Relaxed crystal structures

CoSn2O6 (P-3m1), relaxed in r2SCAN+U+rVV10:
{"group": "P-3m1", "cell": {"a": 3.12, "c": 12.707}, "sites": [["Co", "1a", 0, 0, 0], ["Sn", "2d", "1/3", "2/3", 0.3273], ["O", "2c", 0, 0, 0.2472], ["O", "2d", "1/3", "2/3", 0.5928], ["O", "2d", "1/3", "2/3", 0.9367]]}

CoSn2O6 (P42/mnm), relaxed in r2SCAN+U+rVV10:
{"group": "P4_2/mnm", "cell": {"a": 4.582, "c": 9.293}, "sites": [["Co", "2a", 0, 0, 0], ["Sn", "4e", 0, 0, 0.3335], ["O", "4f", 0.2884, 0.2884, 0], ["O", "8j", 0.3137, 0.3137, 0.3439]]}

CoSn2O6 (P-1), relaxed in r2SCAN+U+rVV10:
{"group": "P-1", "cell": {"a": 30.864, "b": 5.713, "c": 4.675, "alpha": 90.05, "beta": 90.28, "gamma": 85.4}, "sites": [["Co", "2i", 0.039, 0.1105, 0.0017], ["Co", "2i", 0.039, 0.6107, 0.0024], ["Co", "2i", 0.1173, 0.3322, 0.0025], ["Co", "2i", 0.1171, 0.8264, -0.0017], ["Sn", "2i", 0.2002, 0.0406, -0.0051], ["Sn", "2i", 0.1922, 0.546, 0.4958], ["Sn", "2i", 0.2827, 0.326, -0.0121], ["Sn", "2i", 0.2829, 0.8145, 0.4912], ["Sn", "2i", 0.3701, 0.5912, -0.0038], ["Sn", "2i", 0.3693, 0.0918, 0.496], ["Sn", "2i", 0.4565, 0.8644, -0.0018], ["Sn", "2i", 0.4566, 0.3633, 0.4986], ["O", "2i", 0.0133, 0.3701, 0.1998], ["O", "2i", 0.0132, 0.8711, 0.2], ["O", "2i", 0.065, 0.3503, 0.8054], ["O", "2i", 0.0646, 0.8509, 0.8034], ["O", "2i", 0.0919, 0.0899, 0.1969], ["O", "2i", 0.0911, 0.5914, 0.2007], ["O", "2i", 0.1411, 0.0715, 0.795], ["O", "2i", 0.1387, 0.571, 0.7765], ["O", "2i", 0.1672, 0.805, 0.2214], ["O", "2i", 0.167, 0.3031, 0.238], ["O", "2i", 0.2247, 0.309, 0.7654], ["O", "2i", 0.224, 0.8076, 0.6979], ["O", "2i", 0.2572, 0.053, 0.1999], ["O", "2i", 0.2531, 0.5539, 0.2788], ["O", "2i", 0.3108, 0.5916, 0.7885], ["O", "2i", 0.3101, 0.0892, 0.6974], ["O", "2i", 0.3421, 0.3207, 0.1965], ["O", "2i", 0.3425, 0.8172, 0.2935], ["O", "2i", 0.3969, 0.8653, 0.7962], ["O", "2i", 0.3969, 0.3648, 0.6964], ["O", "2i", 0.4297, 0.5893, 0.197], ["O", "2i", 0.4292, 0.0899, 0.2978], ["O", "2i", 0.4837, 0.1381, 0.8002], ["O", "2i", 0.4836, 0.6384, 0.6984]]}

CoSn2O6 (P2), relaxed in r2SCAN+U+rVV10:
{"group": "P2", "cell": {"a": 4.856, "b": 36.479, "c": 4.618, "beta": 89.99}, "sites": [["Co", "1a", 0, 0, 0], ["Co", "1c", 0.5, 0.0373, 0], ["Co", "1a", 0, 0.0759, 0], ["Co", "1c", 0.5, 0.1142, 0], ["Co", "1a", 0, 0.1523, 0], ["Co", "1c", 0.5, 0.1904, 0], ["Co", "1a", 0, 0.2286, 0], ["Co", "1c", 0.5, 0.2673, 0], ["Sn", "1a", 0, 0.3101, 0], ["Sn", "1d", 0.5, 0.3471, 0.5], ["Sn", "1a", 0, 0.3947, 0], ["Sn", "1d", 0.5, 0.4364, 0.5], ["Sn", "1a", 0, 0.4815, 0], ["Sn", "1d", 0.5, 0.5246, 0.5], ["Sn", "1a", 0, 0.5689, 0], ["Sn", "1d", 0.5, 0.6126, 0.5], ["Sn", "1a", 0, 0.6565, 0], ["Sn", "1d", 0.5, 0.7004, 0.5], ["Sn", "1a", 0, 0.7442, 0], ["Sn", "1d", 0.5, 0.7882, 0.5], ["Sn", "1a", 0, 0.8318, 0], ["Sn", "1d", 0.5, 0.8762, 0.5], ["Sn", "1a", 0, 0.9191, 0], ["Sn", "1d", 0.5, 0.9647, 0.5], ["O", "2e", 0.3198, 0.0033, 0.7718], ["O", "2e", 0.1659, 0.0377, 0.2023], ["O", "2e", 0.3349, 0.0757, 0.7993], ["O", "2e", 0.1671, 0.1141, 0.2033], ["O", "2e", 0.3333, 0.1523, 0.7963], ["O", "2e", 0.1672, 0.1904, 0.2027], ["O", "2e", 0.3357, 0.229, 0.7983], ["O", "2e", 0.1761, 0.2657, 0.2065], ["O", "2e", 0.3445, 0.3052, 0.7562], ["O", "2e", 0.1664, 0.3514, 0.232], ["O", "2e", 0.3253, 0.3925, 0.7143], ["O", "2e", 0.1815, 0.4377, 0.2089], ["O", "2e", 0.3162, 0.4807, 0.705], ["O", "2e", 0.1855, 0.5251, 0.2039], ["O", "2e", 0.314, 0.5687, 0.7028], ["O", "2e", 0.1865, 0.6127, 0.2027], ["O", "2e", 0.3135, 0.6565, 0.7024], ["O", "2e", 0.1866, 0.7004, 0.2025], ["O", "2e", 0.3137, 0.7443, 0.7027], ["O", "2e", 0.1859, 0.788, 0.2033], ["O", "2e", 0.3152, 0.8321, 0.7041], ["O", "2e", 0.183, 0.8756, 0.2064], ["O", "2e", 0.3226, 0.9201, 0.7094], ["O", "2e", 0.1631, 0.9631, 0.2217]]}

CoSn2O6 (Pbcn), relaxed in r2SCAN+U+rVV10:
{"group": "Pbcn", "cell": {"a": 13.583, "b": 5.554, "c": 5.088}, "sites": [["Co", "4c", 0, 0.138, 0.25], ["Sn", "8d", 0.1598, 0.3287, 0.7259], ["O", "8d", 0.0812, 0.3714, 0.3903], ["O", "8d", 0.0714, 0.0982, 0.9272], ["O", "8d", 0.2585, 0.1024, 0.5527]]}

CoSn2O6 (P1), relaxed in r2SCAN+U+rVV10:
{"group": "P1", "cell": {"a": 5.27, "b": 5.775, "c": 28.429, "alpha": 89.99, "beta": 89.52, "gamma": 89.96}, "sites": [["Co", "1a", 0, 0, 0], ["Co", "1a", 0.0046, 0.9961, 0.2223], ["Co", "1a", 0.0207, 0.4993, 0.2401], ["Co", "1a", 0.4888, 0.7486, 0.9954], ["Co", "1a", 0.4996, 0.2431, 0.0005], ["Co", "1a", 0.5056, 0.2464, 0.2378], ["Co", "1a", 0.523, 0.7355, 0.2338], ["Co", "1a", 0.9888, 0.4945, 0.9954], ["Sn", "1a", 0.2103, 0.7864, 0.9035], ["Sn", "1a", 0.2116, 0.2839, 0.8218], ["Sn", "1a", 0.2154, 0.784, 0.7396], ["Sn", "1a", 0.2192, 0.2842, 0.6574], ["Sn", "1a", 0.223, 0.7842, 0.5753], ["Sn", "1a", 0.2262, 0.2836, 0.4932], ["Sn", "1a", 0.2315, 0.2788, 0.3304], ["Sn", "1a", 0.2318, 0.7817, 0.4112], ["Sn", "1a", 0.7103, 0.4565, 0.9035], ["Sn", "1a", 0.7116, 0.9591, 0.8219], ["Sn", "1a", 0.7154, 0.4591, 0.7396], ["Sn", "1a", 0.7193, 0.9589, 0.6575], ["Sn", "1a", 0.7229, 0.459, 0.5753], ["Sn", "1a", 0.7268, 0.9593, 0.4931], ["Sn", "1a", 0.7298, 0.4602, 0.4107], ["Sn", "1a", 0.7388, 0.9608, 0.3282], ["O", "1a", 0.0342, 0.0173, 0.8609], ["O", "1a", 0.0433, 0.5122, 0.866], ["O", "1a", 0.0462, 0.0135, 0.6956], ["O", "1a", 0.0464, 0.5127, 0.7018], ["O", "1a", 0.0534, 0.0133, 0.5312], ["O", "1a", 0.054, 0.513, 0.5375], ["O", "1a", 0.058, 0.5151, 0.3727], ["O", "1a", 0.0644, 0.0069, 0.367], ["O", "1a", 0.1423, 0.7356, 0.0241], ["O", "1a", 0.1531, 0.2628, 0.0262], ["O", "1a", 0.1617, 0.2577, 0.2069], ["O", "1a", 0.1882, 0.7494, 0.2062], ["O", "1a", 0.3393, 0.9923, 0.9562], ["O", "1a", 0.3476, 0.4805, 0.1172], ["O", "1a", 0.3547, 0.4902, 0.2777], ["O", "1a", 0.3823, 0.0122, 0.7843], ["O", "1a", 0.3853, 0.5128, 0.7777], ["O", "1a", 0.3917, 0.0129, 0.6197], ["O", "1a", 0.3921, 0.5305, 0.945], ["O", "1a", 0.3925, 0.5133, 0.6134], ["O", "1a", 0.3988, 0.0119, 0.4555], ["O", "1a", 0.3994, 0.5122, 0.4489], ["O", "1a", 0.4215, 0.0304, 0.2875], ["O", "1a", 0.4589, 0.2987, 0.1147], ["O", "1a", 0.5342, 0.2258, 0.8609], ["O", "1a", 0.5434, 0.7308, 0.866], ["O", "1a", 0.5462, 0.2296, 0.6956], ["O", "1a", 0.5464, 0.7304, 0.7018], ["O", "1a", 0.5536, 0.23, 0.5312], ["O", "1a", 0.5539, 0.7304, 0.5375], ["O", "1a", 0.5581, 0.7285, 0.3718], ["O", "1a", 0.5626, 0.2289, 0.3674], ["O", "1a", 0.6424, 0.5078, 0.0241], ["O", "1a", 0.6542, 0.0104, 0.2058], ["O", "1a", 0.6537, 0.9801, 0.0261], ["O", "1a", 0.6821, 0.4795, 0.2086], ["O", "1a", 0.8367, 0.759, 0.1171], ["O", "1a", 0.8397, 0.2509, 0.9562], ["O", "1a", 0.8555, 0.7535, 0.2755], ["O", "1a", 0.8823, 0.2308, 0.7843], ["O", "1a", 0.8853, 0.7302, 0.7777], ["O", "1a", 0.8917, 0.2302, 0.6196], ["O", "1a", 0.8921, 0.7125, 0.945], ["O", "1a", 0.8925, 0.7297, 0.6134], ["O", "1a", 0.8985, 0.7301, 0.4489], ["O", "1a", 0.8994, 0.2307, 0.4552], ["O", "1a", 0.9163, 0.2232, 0.2893], ["O", "1a", 0.9526, 0.939, 0.1163]]}

CoSn2O6 (P21), relaxed in r2SCAN+U+rVV10:
{"group": "P2_1", "cell": {"a": 28.468, "b": 5.152, "c": 5.707, "beta": 88.83}, "sites": [["Co", "2a", 0.1217, 0.4264, 0.166], ["Co", "2a", 0.1189, 0.9264, 0.4116], ["Co", "2a", 0.1199, 0.917, 0.9189], ["Co", "2a", 0.0903, 0.4345, 0.6624], ["Sn", "2a", 0.2081, 0.2302, 0.9413], ["Sn", "2a", 0.2064, 0.7214, 0.6138], ["Sn", "2a", 0.2907, 0.2241, 0.4375], ["Sn", "2a", 0.2902, 0.7269, 0.1032], ["Sn", "2a", 0.3744, 0.2269, 0.9312], ["Sn", "2a", 0.3742, 0.7263, 0.5939], ["Sn", "2a", 0.4581, 0.2262, 0.4234], ["Sn", "2a", 0.4581, 0.7264, 0.0851], ["O", "2a", 0.0901, 0.2513, 0.9266], ["O", "2a", 0.0858, 0.2484, 0.3882], ["O", "2a", 0.0841, 0.7979, 0.6694], ["O", "2a", 0.0885, 0.7493, 0.1654], ["O", "2a", 0.157, 0.094, 0.1575], ["O", "2a", 0.153, 0.6034, 0.42], ["O", "2a", 0.1649, 0.0433, 0.6819], ["O", "2a", 0.1667, 0.5624, 0.9079], ["O", "2a", 0.2517, 0.3997, 0.1715], ["O", "2a", 0.251, 0.8997, 0.3787], ["O", "2a", 0.2451, 0.3956, 0.6662], ["O", "2a", 0.2462, 0.8988, 0.8773], ["O", "2a", 0.3292, 0.0544, 0.1614], ["O", "2a", 0.3289, 0.5553, 0.3731], ["O", "2a", 0.3359, 0.0555, 0.6606], ["O", "2a", 0.3355, 0.5546, 0.872], ["O", "2a", 0.4194, 0.3981, 0.1535], ["O", "2a", 0.4195, 0.8979, 0.3631], ["O", "2a", 0.413, 0.3985, 0.6541], ["O", "2a", 0.4129, 0.898, 0.8637], ["O", "2a", 0.4967, 0.0548, 0.1454], ["O", "2a", 0.4967, 0.5547, 0.3551], ["O", "2a", 0.0117, 0.4305, 0.677], ["O", "2a", 0.9952, 0.5484, 0.841]]}

CoSn2O6 (P21212), relaxed in r2SCAN+U+rVV10:
{"group": "P2_12_12", "cell": {"a": 4.597, "b": 4.819, "c": 36.108}, "sites": [["Co", "2a", 0, 0, 0.0516], ["Co", "2a", 0, 0, 0.1291], ["Co", "2b", 0, 0.5, 0.013], ["Co", "2b", 0, 0.5, 0.0915], ["Sn", "2a", 0, 0, 0.2112], ["Sn", "2a", 0, 0, 0.2999], ["Sn", "2a", 0, 0, 0.3888], ["Sn", "2a", 0, 0, 0.4778], ["Sn", "2a", 0, 0, 0.5668], ["Sn", "2a", 0, 0, 0.6559], ["Sn", "2a", 0, 0, 0.7451], ["Sn", "2a", 0, 0, 0.8349], ["O", "4c", 0.1983, 0.3386, 0.0521], ["O", "4c", 0.2023, 0.8135, 0.5223], ["O", "4c", 0.2025, 0.8136, 0.4333], ["O", "4c", 0.2027, 0.814, 0.6113], ["O", "4c", 0.2034, 0.8145, 0.3443], ["O", "4c", 0.2045, 0.8157, 0.7004], ["O", "4c", 0.2031, 0.8367, 0.091], ["O", "4c", 0.2069, 0.8177, 0.2554], ["O", "4c", 0.2102, 0.8234, 0.7897], ["O", "4c", 0.2221, 0.837, 0.1667], ["O", "4c", 0.2312, 0.828, 0.0181], ["O", "4c", 0.2292, 0.3205, 0.1257]]}
